Relaxed structures from a DFT study of a Si dangling bond (backed by two Si and one O) near the interface of SiO2 on Si(001) (model 3)

They can include metastable forms and reference structures, such as a clean host or a free molecule. Learned potentials proposed many of the starting structures, and made any amorphous part.

A reaction's end (H7O69Si133, net moment 1 μB), relaxed in r2SCAN:
209
Lattice="10.8886 0 0 0 10.8886 0 0.5359 0.1607 30.0152" pbc="T T T"
O 2.803 8.174 0.143
O 8.293 2.691 0.247
Si 1.648 7.083 0.604
Si 3.935 9.283 0.625
Si 4.423 4.084 0.674
Si 1.426 1.287 0.767
Si 7.225 1.55 0.771
Si 9.412 3.777 0.782
Si 7.497 7.386 0.759
Si 9.19 9.128 0.764
Si 2.85 5.421 1.867
Si 5.604 8.199 1.93
Si 8.338 5.513 1.971
Si 0.113 8.199 1.992
Si 2.866 10.862 2.026
Si 0.077 2.637 2.106
Si 5.695 2.757 2.094
Si 8.302 10.85 2.098
Si 1.503 4.087 3.313
Si 4.245 6.769 3.275
Si 4.242 1.372 3.356
Si 7.001 4.167 3.416
Si 9.725 6.782 3.388
Si 1.474 9.537 3.388
Si 6.852 9.561 3.41
Si 9.658 1.293 3.481
Si 2.86 2.734 4.697
Si 0.179 5.424 4.742
Si 5.571 5.469 4.735
Si 2.874 8.136 4.668
Si 8.288 8.164 4.695
Si 5.551 0.031 4.783
Si 8.318 2.739 4.76
Si 0.15 10.86 4.804
Si 1.51 1.373 6.096
Si 6.939 1.39 6.114
Si 4.218 4.09 6.081
Si 9.697 4.073 6.109
Si 1.536 6.798 6.083
Si 6.942 6.822 6.094
Si 4.19 9.513 6.082
Si 9.642 9.501 6.106
Si 8.311 5.439 7.436
Si 0.142 8.146 7.434
Si 2.848 10.883 7.448
Si 0.151 2.712 7.476
Si 5.576 2.744 7.457
Si 2.875 5.444 7.464
Si 5.572 8.181 7.452
Si 8.3 10.895 7.46
Si 4.21 1.372 8.789
Si 9.662 1.357 8.839
Si 1.516 4.073 8.821
Si 6.953 4.092 8.817
Si 4.23 6.814 8.834
Si 9.678 6.786 8.797
Si 1.481 9.521 8.806
Si 6.922 9.548 8.818
Si 8.297 8.15 10.126
Si 2.882 2.721 10.18
Si 8.296 2.729 10.198
Si 11.033 5.423 10.162
Si 5.604 5.45 10.183
Si 2.847 8.181 10.181
Si 5.553 10.929 10.162
Si 11.025 10.872 10.186
Si 1.524 1.349 11.527
Si 4.252 4.085 11.546
Si 1.506 6.77 11.524
Si 6.97 6.812 11.54
Si 9.63 9.492 11.5
Si 4.195 9.585 11.529
Si 6.882 1.397 11.552
Si 9.683 4.087 11.552
Si 10.963 8.083 12.837
Si 5.585 8.219 12.821
Si 8.218 10.84 12.814
Si 11.065 2.706 12.869
Si 2.912 5.447 12.899
Si 8.328 5.451 12.929
Si 5.569 2.772 12.995
Si 2.856 10.921 12.958
Si 9.601 1.31 14.075
Si 1.433 9.431 14.134
Si 1.567 4.053 14.238
Si 4.284 6.888 14.211
Si 9.666 6.789 14.341
Si 6.891 9.524 14.261
Si 4.207 1.409 14.389
Si 6.974 4.158 14.354
Si 10.887 10.748 15.392
Si 8.383 2.674 15.541
Si 2.817 8.172 15.526
Si 11.105 5.388 15.601
Si 8.265 8.195 15.65
Si 5.766 5.757 15.66
Si 5.587 10.902 15.682
Si 3.051 2.971 15.77
O 1.071 0.884 16.097
Si 10.115 3.643 16.794
Si 7.27 1.149 16.933
Si 4.221 4.627 16.879
Si 1.795 6.561 16.899
Si 4 9.636 16.891
Si 9.407 9.758 16.915
Si 0.824 2.002 17.244
O 2.341 2.599 17.262
Si 6.906 7.137 17.259
O 3.016 5.607 17.438
O 8.35 10.906 17.448
H 3.09 10.57 17.611
O 6.752 1.994 18.231
O 5.012 4.006 18.161
H 9.715 4.016 18.163
O 1.077 7.21 18.209
O 9.993 8.996 18.247
Si 5.365 8.54 18.389
O 11.188 1.198 18.549
Si 6.313 3.403 18.894
O 7.555 4.456 18.909
O 9.557 6.431 18.939
Si 10.616 7.67 18.956
Si 7.979 6.025 19.122
O 5.978 9.816 19.251
O 4.74 7.518 19.525
Si 10.913 1.211 20.138
O 5.858 3.114 20.401
O 9.324 1.151 20.507
O 11.034 8.098 20.458
O 0.667 2.575 20.686
O 7.707 6.34 20.707
Si 5.646 10.387 20.738
O 0.696 10.746 20.741
O 4.671 0.783 20.788
O 3.262 2.95 21.005
Si 4.539 7.654 21.133
Si 4.724 2.338 21.245
O 1.589 4.936 21.407
Si 10.933 9.412 21.396
O 7.036 10.862 21.386
O 3.017 7.245 21.493
O 4.906 9.184 21.546
Si 8.594 0.228 21.636
Si 1.788 3.318 21.57
O 9.354 9.688 21.657
O 5.494 6.655 21.961
Si 7.002 6.12 22.156
Si 2.317 6.049 22.328
O 7.003 4.563 22.626
O 5.206 2.543 22.781
O 0.794 9.145 22.792
O 8.746 0.946 23.067
O 1.545 2.789 23.074
O 3.459 5.234 23.137
O 7.688 7.002 23.331
O 1.311 6.659 23.427
Si 6.217 3.519 23.597
H 2.026 3.172 23.814
Si 0.653 8.035 23.954
O 10.002 7.739 24.255
O 7.217 2.576 24.441
Si 8.074 1.205 24.506
O 5.372 4.397 24.665
Si 3.926 5.106 24.669
Si 8.55 7.237 24.68
O 7.141 10.815 24.916
O 2.805 4.133 25.335
O 1.36 8.569 25.285
O 4.008 6.558 25.359
O 9.29 1.424 25.546
O 8.649 5.824 25.481
O 7.938 8.389 25.652
O 5.418 8.808 25.732
H 2.841 10.567 25.778
Si 6.852 9.563 25.917
O 0.74 2.687 26.127
Si 4.514 7.652 26.444
Si 2.14 9.438 26.398
Si 10.136 2.261 26.631
Si 1.989 3.588 26.618
O 9.351 3.651 26.943
Si 8.917 5.217 26.958
O 3.228 8.415 27.072
O 6.894 10.195 27.417
O 2.996 2.668 27.491
O 5.203 4.138 27.452
O 1.504 4.873 27.457
O 1.075 10.013 27.472
O 5.353 6.821 27.566
O 5.28 1.424 27.727
O 10.096 6.121 27.651
O 7.546 5.335 27.799
O 10.34 1.248 27.888
Si 4.502 2.801 28.069
Si 5.973 5.422 28.11
Si 6.099 0.232 28.484
Si 11.376 5.579 28.498
Si 11.091 10.849 28.543
O 10.033 9.836 29.242
O 1.326 6.711 29.303
H 7.742 7.293 29.343
O 5.067 10.173 29.298
O 7.151 0.946 29.477
O 10.75 4.473 29.49
O 1.178 0.484 29.717
O 4.461 3.034 29.673
O 5.759 5.323 29.721
H 2.19 3.776 29.843
H 2.391 4.494 29.806

A reaction's end (H7O69Si133, net moment 1 μB), relaxed in r2SCAN:
209
Lattice="10.8886 0 0 0 10.8886 0 0.5359 0.1607 30.0152" pbc="T T T"
O 2.795 8.228 0.124
O 8.317 2.709 0.246
H 1.799 4.404 0.518
Si 4.456 4.065 0.612
Si 1.627 7.147 0.556
Si 3.929 9.332 0.607
Si 1.299 1.294 0.712
Si 9.141 9.101 0.742
Si 7.25 1.563 0.769
Si 9.421 3.795 0.821
Si 7.455 7.376 0.764
Si 2.601 5.201 1.566
Si 5.569 8.208 1.919
Si 2.836 0.041 1.97
Si 8.318 5.524 1.981
Si 0.089 8.221 1.974
Si 5.699 2.764 2.08
Si 8.292 10.838 2.089
Si 0.038 2.626 2.162
Si 4.229 1.389 3.334
Si 1.471 4.073 3.341
Si 4.238 6.791 3.275
Si 1.457 9.578 3.346
Si 6.988 4.172 3.415
Si 9.717 6.795 3.379
Si 6.832 9.562 3.401
Si 9.622 1.27 3.498
Si 2.844 8.155 4.633
Si 2.858 2.743 4.699
Si 0.163 5.44 4.744
Si 5.55 5.473 4.724
Si 8.275 8.17 4.687
Si 5.53 0.038 4.764
Si 8.297 2.738 4.761
Si 0.139 10.859 4.807
Si 1.5 1.38 6.092
Si 6.915 1.393 6.11
Si 4.206 4.1 6.082
Si 9.682 4.077 6.104
Si 1.519 6.819 6.071
Si 6.929 6.828 6.085
Si 4.172 9.519 6.065
Si 9.628 9.503 6.106
Si 8.296 5.443 7.431
Si 5.555 8.187 7.438
Si 11.015 8.151 7.436
Si 2.834 10.888 7.442
Si 0.139 2.719 7.47
Si 5.562 2.751 7.456
Si 2.859 5.461 7.453
Si 8.284 10.901 7.453
Si 4.196 1.376 8.786
Si 9.649 1.363 8.832
Si 1.503 4.084 8.812
Si 6.941 4.096 8.814
Si 4.217 6.822 8.827
Si 9.665 6.789 8.795
Si 1.468 9.528 8.803
Si 6.907 9.552 8.81
Si 8.282 8.154 10.121
Si 2.868 2.729 10.173
Si 8.286 2.733 10.194
Si 11.02 5.427 10.16
Si 5.592 5.456 10.178
Si 2.835 8.187 10.177
Si 5.541 10.933 10.157
Si 11.012 10.878 10.182
Si 1.511 1.356 11.522
Si 6.872 1.399 11.548
Si 4.241 4.09 11.541
Si 1.495 6.775 11.52
Si 6.958 6.816 11.536
Si 9.617 9.496 11.496
Si 4.184 9.589 11.526
Si 9.671 4.089 11.55
Si 10.952 8.088 12.833
Si 5.574 8.223 12.818
Si 8.209 10.844 12.812
Si 11.052 2.709 12.868
Si 2.901 5.452 12.894
Si 8.316 5.454 12.925
Si 5.559 2.775 12.99
Si 2.844 10.926 12.952
Si 9.591 1.312 14.076
Si 1.423 9.435 14.131
Si 1.557 4.057 14.233
Si 4.274 6.892 14.208
Si 9.658 6.792 14.337
Si 6.882 9.526 14.26
Si 4.198 1.412 14.385
Si 6.965 4.159 14.35
Si 10.878 10.75 15.393
Si 8.373 2.676 15.543
Si 2.808 8.176 15.523
Si 11.096 5.39 15.599
Si 8.258 8.196 15.648
Si 5.758 5.759 15.655
Si 5.577 10.904 15.68
Si 3.043 2.975 15.762
O 1.063 0.883 16.099
Si 10.108 3.643 16.794
Si 7.259 1.149 16.935
Si 4.212 4.631 16.872
Si 1.785 6.564 16.896
Si 3.995 9.633 16.892
Si 9.399 9.758 16.917
Si 0.822 2.004 17.246
O 2.336 2.604 17.255
Si 6.905 7.131 17.255
O 3.007 5.61 17.432
O 8.342 10.908 17.447
H 3.087 10.565 17.618
O 6.736 1.989 18.236
O 5.002 4.005 18.151
H 9.71 4.018 18.163
O 1.069 7.213 18.207
O 9.984 8.995 18.25
Si 5.368 8.534 18.383
O 11.2 1.204 18.558
Si 6.298 3.401 18.892
O 7.546 4.448 18.902
O 9.552 6.43 18.941
Si 10.609 7.67 18.959
Si 7.975 6.015 19.123
O 5.986 9.807 19.243
O 4.75 7.509 19.52
Si 10.917 1.207 20.145
O 5.834 3.124 20.398
O 9.325 1.14 20.499
O 11.032 8.096 20.461
O 0.662 2.569 20.708
O 7.71 6.312 20.712
Si 5.652 10.381 20.729
O 0.7 10.741 20.747
O 4.674 0.776 20.767
O 3.252 2.93 21.044
Si 4.548 7.648 21.128
Si 4.722 2.323 21.249
O 1.585 4.936 21.418
Si 10.937 9.408 21.405
O 7.039 10.855 21.383
O 3.025 7.239 21.482
O 4.91 9.179 21.538
Si 8.597 0.223 21.634
Si 1.777 3.318 21.595
O 9.359 9.684 21.669
O 5.502 6.652 21.96
Si 7.001 6.095 22.16
Si 2.331 6.047 22.327
O 6.989 4.54 22.635
O 5.231 2.494 22.78
O 0.803 9.139 22.799
O 8.753 0.954 23.058
O 1.518 2.81 23.105
O 3.479 5.223 23.118
O 7.695 6.966 23.337
O 1.355 6.668 23.449
Si 6.219 3.483 23.606
H 1.967 3.231 23.844
Si 0.665 8.032 23.967
O 10.015 7.707 24.235
Si 8.111 1.198 24.512
O 7.23 2.556 24.46
O 5.346 4.343 24.666
Si 3.933 5.112 24.655
Si 8.572 7.194 24.678
O 7.208 10.793 24.936
O 2.756 4.222 25.34
O 4.073 6.575 25.314
O 1.333 8.58 25.314
O 9.351 1.421 25.526
O 8.692 5.776 25.469
O 7.961 8.339 25.658
O 5.449 8.829 25.738
H 2.819 10.565 25.827
Si 6.904 9.539 25.928
O 0.777 2.7 26.189
Si 4.553 7.653 26.425
Si 2.141 9.417 26.437
Si 2.056 3.575 26.646
Si 10.172 2.232 26.651
Si 8.974 5.179 26.95
O 9.351 3.599 26.974
O 3.252 8.385 27.056
O 3.147 2.617 27.351
O 5.324 4.135 27.404
O 6.968 10.147 27.438
O 5.401 6.818 27.537
O 1.657 4.783 27.636
O 10.208 6.038 27.589
O 1.111 9.965 27.562
O 5.411 1.411 27.662
O 7.626 5.375 27.815
O 10.361 1.192 27.888
Si 4.622 2.785 27.987
Si 6.043 5.431 28.088
Si 6.171 0.218 28.471
Si 0.562 5.567 28.529
Si 11.034 10.768 28.581
O 1.308 6.816 29.241
O 9.924 9.742 29.183
H 7.713 7.289 29.346
O 5.098 10.2 29.284
O 7.204 0.939 29.476
O 4.545 3.019 29.588
O 10.818 4.52 29.576
H 2.393 2.367 29.726
O 5.796 5.329 29.696
O 0.963 0.339 29.894

A reaction's end (H7O69Si133, net moment 1 μB), relaxed in r2SCAN:
209
Lattice="10.8886 0 0 0 10.8886 0 0.5359 0.1607 30.0152" pbc="T T T"
O 8.338 2.716 0.246
O 2.839 8.185 0.156
Si 4.338 4.104 0.609
Si 1.665 7.11 0.595
Si 3.969 9.284 0.653
Si 1.418 1.22 0.808
Si 7.261 1.572 0.76
Si 9.439 3.803 0.831
Si 7.496 7.376 0.782
Si 9.177 9.121 0.772
Si 2.814 5.421 1.856
Si 5.647 2.759 2.015
Si 8.323 5.507 2.006
Si 0.109 8.195 1.989
Si 5.613 8.187 1.957
Si 0.093 2.618 2.122
Si 2.874 10.828 2.061
Si 8.305 10.86 2.104
Si 4.247 1.372 3.346
Si 1.499 4.081 3.323
Si 4.23 6.756 3.273
Si 6.953 4.146 3.392
Si 9.726 6.781 3.398
Si 1.465 9.515 3.406
Si 6.858 9.565 3.42
Si 9.658 1.287 3.494
Si 2.866 2.731 4.697
Si 8.292 2.73 4.747
Si 5.554 5.455 4.734
Si 2.864 8.116 4.679
Si 8.292 8.165 4.704
Si 5.547 0.032 4.784
Si 0.172 5.417 4.751
Si 0.147 10.851 4.815
Si 1.51 1.369 6.096
Si 6.932 1.384 6.121
Si 4.212 4.083 6.092
Si 9.676 4.065 6.101
Si 1.529 6.784 6.098
Si 6.935 6.815 6.086
Si 4.183 9.507 6.078
Si 9.64 9.497 6.12
Si 8.302 5.435 7.435
Si 0.139 8.138 7.445
Si 5.567 8.175 7.448
Si 2.844 10.878 7.449
Si 0.14 2.707 7.468
Si 5.572 2.738 7.464
Si 2.868 5.434 7.476
Si 8.295 10.891 7.467
Si 4.205 1.365 8.793
Si 9.659 1.353 8.842
Si 1.504 4.064 8.823
Si 6.949 4.089 8.821
Si 4.226 6.81 8.835
Si 9.67 6.779 8.801
Si 1.478 9.517 8.81
Si 6.915 9.541 8.82
Si 8.291 8.144 10.13
Si 2.873 2.714 10.183
Si 8.294 2.726 10.2
Si 5.6 5.447 10.187
Si 11.027 5.417 10.165
Si 2.845 8.178 10.184
Si 5.548 10.923 10.164
Si 11.022 10.868 10.19
Si 1.519 1.345 11.534
Si 4.246 4.081 11.547
Si 1.502 6.765 11.524
Si 6.965 6.808 11.545
Si 9.625 9.488 11.502
Si 4.192 9.581 11.534
Si 6.879 1.392 11.553
Si 9.678 4.082 11.558
Si 10.961 8.079 12.838
Si 5.581 8.216 12.826
Si 8.215 10.838 12.816
Si 11.06 2.703 12.875
Si 2.908 5.445 12.901
Si 8.324 5.447 12.934
Si 5.566 2.769 12.995
Si 2.853 10.917 12.962
Si 9.595 1.308 14.078
Si 1.43 9.426 14.137
Si 1.564 4.052 14.242
Si 4.279 6.887 14.215
Si 9.667 6.787 14.342
Si 6.889 9.521 14.264
Si 4.205 1.408 14.391
Si 6.97 4.154 14.357
Si 10.885 10.746 15.392
Si 8.38 2.672 15.546
Si 2.813 8.169 15.533
Si 11.104 5.388 15.607
Si 8.269 8.194 15.65
Si 5.764 5.757 15.661
Si 5.585 10.902 15.684
Si 3.049 2.97 15.771
O 1.072 0.885 16.087
Si 10.114 3.64 16.798
Si 7.267 1.147 16.94
Si 4.217 4.628 16.879
Si 1.791 6.561 16.91
Si 4.001 9.634 16.892
Si 9.409 9.758 16.919
Si 0.825 1.997 17.241
O 2.34 2.596 17.263
Si 6.915 7.133 17.257
O 3.014 5.606 17.445
O 8.35 10.905 17.451
H 3.094 10.565 17.62
O 6.75 1.99 18.241
O 5.013 4.003 18.155
H 9.719 4.013 18.169
O 1.075 7.207 18.223
O 9.993 8.995 18.25
Si 5.384 8.543 18.378
O 11.189 1.182 18.539
Si 6.313 3.405 18.893
O 7.559 4.454 18.902
O 9.555 6.435 18.96
Si 10.614 7.674 18.969
Si 7.978 6.021 19.133
O 5.999 9.823 19.233
O 4.774 7.521 19.52
Si 10.912 1.22 20.128
O 5.853 3.135 20.402
O 9.324 1.17 20.498
O 11.027 8.114 20.47
O 0.669 2.593 20.649
O 4.665 0.799 20.733
O 7.7 6.313 20.722
Si 5.65 10.409 20.71
O 0.692 10.763 20.754
O 3.255 2.961 21
Si 4.552 7.681 21.123
Si 4.716 2.342 21.227
O 1.589 4.966 21.357
Si 10.922 9.43 21.407
O 7.03 10.896 21.372
Si 1.777 3.348 21.541
O 3.022 7.279 21.454
O 4.905 9.215 21.524
Si 8.588 0.254 21.629
O 9.343 9.711 21.66
O 5.502 6.701 21.978
Si 6.991 6.116 22.173
Si 2.322 6.076 22.277
O 6.95 4.563 22.652
O 5.2 2.504 22.766
O 0.774 9.163 22.809
O 1.506 2.844 23.048
O 8.737 0.98 23.058
O 3.477 5.26 23.069
O 7.703 6.976 23.349
O 1.329 6.676 23.394
Si 6.175 3.495 23.605
H 1.927 3.285 23.794
Si 0.661 8.033 23.956
O 10.02 7.706 24.271
Si 8.076 1.218 24.505
O 7.189 2.57 24.457
Si 3.892 5.14 24.616
O 5.285 4.336 24.667
Si 8.566 7.21 24.698
O 7.177 10.806 24.918
O 2.67 4.285 25.264
O 4.051 6.59 25.296
O 1.373 8.553 25.29
O 9.299 1.447 25.537
O 8.663 5.797 25.505
O 7.957 8.371 25.664
O 5.441 8.824 25.719
H 2.839 10.557 25.802
Si 6.881 9.558 25.919
O 0.738 2.719 26.138
Si 4.55 7.651 26.414
Si 2.157 9.411 26.413
Si 10.149 2.247 26.644
Si 2.013 3.611 26.576
O 9.357 3.624 27.006
Si 8.966 5.205 26.983
O 3.261 8.39 27.062
O 3.146 2.653 27.211
O 5.355 4.119 27.422
O 6.917 10.185 27.421
O 5.402 6.807 27.516
O 1.102 9.96 27.512
O 1.623 4.813 27.582
O 10.199 6.081 27.607
O 5.337 1.435 27.79
O 10.369 1.193 27.869
O 7.627 5.387 27.866
Si 4.545 2.827 27.99
Si 6.036 5.432 28.105
Si 6.155 0.226 28.506
Si 0.567 5.601 28.521
Si 11.094 10.793 28.565
H 0.984 2.679 28.828
H 1.674 2.763 29.095
O 10.002 9.793 29.232
O 1.39 6.784 29.254
O 5.127 10.182 29.342
H 7.735 7.3 29.366
O 7.245 0.929 29.463
O 4.24 3.171 29.552
O 10.817 4.61 29.615
O 5.744 5.334 29.704
O 1.14 0.388 29.794

A reaction's end (H7O69Si133, net moment 1 μB), relaxed in r2SCAN:
209
Lattice="10.8886 0 0 0 10.8886 0 0.5359 0.1607 30.0152" pbc="T T T"
O 2.836 8.187 0.138
Si 1.131 1.641 0.298
O 8.324 2.723 0.254
H 2.547 1.335 0.626
Si 4.366 4.135 0.605
Si 1.667 7.112 0.589
Si 3.971 9.276 0.639
Si 7.257 1.569 0.765
Si 7.485 7.371 0.781
Si 9.159 9.105 0.752
Si 9.404 3.824 0.854
Si 2.827 5.437 1.852
Si 5.611 8.194 1.948
Si 5.647 2.763 2.015
Si 8.302 5.523 2.015
Si 0.099 8.196 1.971
Si 0.074 2.649 2.118
Si 8.307 10.85 2.091
Si 2.985 10.714 2.175
Si 1.509 4.09 3.309
Si 4.228 6.774 3.274
Si 4.266 1.375 3.363
Si 6.95 4.145 3.398
Si 9.726 6.785 3.394
Si 1.436 9.513 3.405
Si 6.857 9.567 3.415
Si 9.671 1.271 3.472
Si 2.864 2.732 4.69
Si 8.311 2.727 4.732
Si 0.179 5.422 4.743
Si 5.549 5.462 4.733
Si 2.856 8.128 4.677
Si 8.292 8.168 4.7
Si 5.567 0.038 4.795
Si 0.142 10.852 4.823
Si 1.512 1.371 6.094
Si 6.958 1.385 6.123
Si 4.212 4.083 6.089
Si 9.685 4.066 6.092
Si 1.534 6.783 6.1
Si 6.936 6.816 6.083
Si 4.185 9.515 6.073
Si 9.638 9.494 6.123
Si 8.305 5.435 7.428
Si 0.141 8.137 7.444
Si 5.566 8.177 7.443
Si 2.847 10.88 7.447
Si 0.143 2.708 7.466
Si 5.582 2.739 7.455
Si 2.87 5.431 7.477
Si 8.305 10.89 7.476
Si 4.211 1.368 8.787
Si 9.667 1.354 8.845
Si 1.507 4.062 8.824
Si 6.952 4.09 8.817
Si 4.228 6.811 8.833
Si 9.672 6.778 8.798
Si 1.48 9.519 8.807
Si 6.915 9.541 8.818
Si 8.291 8.143 10.127
Si 2.878 2.713 10.18
Si 8.296 2.727 10.198
Si 5.603 5.448 10.183
Si 11.027 5.416 10.164
Si 2.846 8.178 10.181
Si 5.549 10.924 10.162
Si 11.027 10.869 10.191
Si 1.524 1.344 11.533
Si 4.248 4.082 11.543
Si 1.503 6.766 11.521
Si 6.966 6.808 11.544
Si 9.626 9.488 11.498
Si 4.192 9.582 11.532
Si 6.88 1.393 11.55
Si 9.678 4.083 11.556
Si 10.96 8.079 12.835
Si 5.581 8.216 12.824
Si 8.215 10.837 12.813
Si 11.062 2.703 12.871
Si 2.909 5.445 12.897
Si 8.325 5.447 12.932
Si 5.566 2.769 12.992
Si 2.855 10.916 12.962
Si 9.595 1.307 14.075
Si 1.429 9.426 14.134
Si 1.564 4.052 14.238
Si 4.278 6.887 14.212
Si 9.666 6.788 14.34
Si 6.889 9.521 14.262
Si 4.206 1.408 14.389
Si 6.969 4.154 14.354
Si 10.884 10.746 15.389
Si 8.378 2.671 15.543
Si 2.81 8.168 15.53
Si 11.103 5.388 15.603
Si 8.267 8.194 15.649
Si 5.763 5.756 15.659
Si 5.585 10.902 15.683
Si 3.049 2.971 15.768
O 1.071 0.886 16.085
Si 10.112 3.643 16.793
Si 7.266 1.147 16.938
Si 4.216 4.628 16.877
Si 1.788 6.56 16.909
Si 3.998 9.633 16.888
Si 9.407 9.758 16.916
Si 0.823 2 17.236
O 2.339 2.597 17.259
Si 6.912 7.131 17.256
O 3.012 5.606 17.442
O 8.348 10.905 17.449
H 3.092 10.564 17.617
O 6.748 1.99 18.239
O 5.011 4.003 18.152
H 9.716 4.016 18.163
O 1.07 7.204 18.222
O 9.991 8.994 18.248
Si 5.376 8.538 18.375
O 11.184 1.187 18.534
Si 6.309 3.404 18.892
O 7.555 4.452 18.905
O 9.55 6.436 18.963
Si 10.61 7.673 18.968
Si 7.973 6.02 19.135
O 5.99 9.819 19.229
O 4.761 7.518 19.518
Si 10.904 1.222 20.122
O 5.844 3.131 20.4
O 9.315 1.169 20.488
O 11.025 8.116 20.468
O 4.657 0.795 20.729
O 0.657 2.594 20.65
O 7.691 6.312 20.723
Si 5.641 10.405 20.706
O 0.687 10.766 20.745
O 3.245 2.957 20.997
Si 4.54 7.677 21.121
Si 4.706 2.338 21.223
O 1.581 4.964 21.354
Si 10.92 9.434 21.401
O 7.023 10.889 21.364
Si 1.768 3.347 21.54
O 3.01 7.277 21.456
O 4.896 9.211 21.522
Si 8.579 0.254 21.62
O 9.34 9.714 21.657
O 5.488 6.694 21.975
Si 6.979 6.115 22.172
Si 2.305 6.077 22.279
O 6.937 4.562 22.653
O 5.188 2.501 22.763
O 0.777 9.172 22.801
O 8.721 0.987 23.046
O 1.499 2.845 23.049
O 3.453 5.263 23.082
O 1.3 6.677 23.384
O 7.688 6.976 23.35
Si 6.16 3.493 23.604
H 1.917 3.288 23.795
Si 0.648 8.042 23.945
O 10 7.741 24.254
Si 8.068 1.221 24.497
O 7.173 2.569 24.456
Si 3.876 5.139 24.627
O 5.266 4.331 24.664
Si 8.558 7.22 24.692
O 7.176 10.808 24.916
O 2.655 4.29 25.286
O 4.044 6.59 25.305
O 1.367 8.548 25.282
O 9.299 1.457 25.516
O 8.686 5.806 25.492
O 7.939 8.367 25.666
O 5.426 8.837 25.712
H 2.811 10.564 25.808
Si 6.87 9.562 25.917
O 0.745 2.691 26.155
Si 4.541 7.662 26.413
Si 2.137 9.41 26.41
Si 10.14 2.244 26.638
Si 2.015 3.586 26.593
O 9.355 3.626 26.991
Si 8.978 5.209 26.971
O 3.248 8.397 27.06
O 3.165 2.637 27.212
O 5.358 4.149 27.407
O 6.904 10.187 27.42
O 5.404 6.832 27.518
O 1.07 9.946 27.505
O 1.623 4.752 27.633
O 10.218 6.066 27.604
O 5.367 1.465 27.792
O 7.636 5.406 27.845
O 10.324 1.179 27.856
Si 4.564 2.852 27.983
Si 6.047 5.457 28.096
Si 6.154 0.237 28.507
Si 0.566 5.573 28.539
Si 11.028 10.765 28.54
H 1.581 2.739 29.183
O 9.949 9.745 29.195
O 1.394 6.763 29.257
O 5.104 10.212 29.339
H 7.731 7.288 29.365
O 7.251 0.917 29.471
O 4.272 3.217 29.54
O 10.801 4.595 29.632
O 5.774 5.359 29.7
O 1.026 0.381 29.801
